Relaxed crystal structures

LiMg(CN2)(N3) (P2/m), relaxed in r2SCAN+rVV10:
{"group": "P2/m", "cell": {"a": 5.578, "b": 3.232, "c": 4.876, "beta": 105.96}, "sites": [["Mg", "1a", 0, 0, 0], ["Li", "1e", 0.5, 0.5, 0], ["C", "1f", 0, 0.5, 0.5], ["N", "2n", 0.1035, 0.5, 0.757], ["N", "1g", 0.5, 0, 0.5], ["N", "2m", 0.6088, 0, 0.7413]]}

Li2Mg3(CN2)3(N3)2 (C2/m), relaxed in r2SCAN+rVV10:
{"group": "C2/m", "cell": {"a": 27.899, "b": 3.247, "c": 4.922, "beta": 107.33}, "sites": [["Mg", "2a", 0, 0, 0], ["Mg", "4i", 0.5992, 0, -0.0162], ["Li", "4i", 0.1978, 0, -0.0185], ["C", "2d", 0, 0.5, 0.5], ["C", "4i", 0.1005, 0, 0.4914], ["N", "4i", 0.5202, 0, 0.757], ["N", "4i", 0.1209, 0, 0.7482], ["N", "4i", 0.0802, 0, 0.233], ["N", "4i", 0.7007, 0, 0.4935], ["N", "4i", 0.7227, 0, 0.7356], ["N", "4i", 0.679, 0, 0.2495]]}

BeCN2 (P63mc), relaxed in r2SCAN+rVV10:
{"group": "P6_3mc", "cell": {"a": 2.972, "c": 9.336}, "sites": [["Be", "2b", "1/3", "2/3", 0], ["N", "2b", "1/3", "2/3", 0.1742], ["C", "2b", "1/3", "2/3", 0.2988], ["N", "2b", "1/3", "2/3", 0.4373]]}

BeCN2 (Cm), relaxed in r2SCAN+rVV10:
{"group": "Cm", "cell": {"a": 9.399, "b": 2.971, "c": 13.149, "beta": 101.66}, "sites": [["Be", "2a", 0.8657, 0, 0.0731], ["Be", "2a", 0.3759, 0, 0.2694], ["Be", "2a", 0.8893, 0, 0.4668], ["Be", "2a", 0.4049, 0, 0.6643], ["Be", "2a", 0.9224, 0, 0.8619], ["C", "2a", 0.1345, 0, 0.0231], ["C", "2a", 0.0737, 0, 0.2298], ["C", "2a", 0.587, 0, 0.4272], ["C", "2a", 0.1024, 0, 0.6249], ["C", "2a", 0.619, 0, 0.8232], ["N", "2a", 0.0019, 0, -0.0032], ["N", "2a", 0.2674, 0, 0.0473], ["N", "2a", 0.9341, 0, 0.2117], ["N", "2a", 0.4469, 0, 0.4077], ["N", "2a", 0.9622, 0, 0.6045], ["N", "2a", 0.4789, 0, 0.8013], ["N", "2a", 0.2, 0, 0.2474], ["N", "2a", 0.7133, 0, 0.4466], ["N", "2a", 0.2287, 0, 0.6456], ["N", "2a", 0.7454, 0, 0.8459]]}

BeCN2 (I-4m2), relaxed in HSE06+D3:
{"group": "I-4m2", "cell": {"a": 2.948, "c": 8.531}, "sites": [["Be", "2c", 0, 0.5, 0.25], ["C", "2a", 0, 0, 0], ["N", "4e", 0, 0, 0.1424]]}

BeCN2 (R3m), relaxed in HSE06+D3:
{"group": "R3m", "cell": {"a": 2.956, "c": 13.946}, "sites": [["Be", "3a", 0, 0, 0], ["N", "3a", 0, 0, 0.1164], ["C", "3a", 0, 0, 0.1993], ["N", "3a", 0, 0, 0.2918]]}
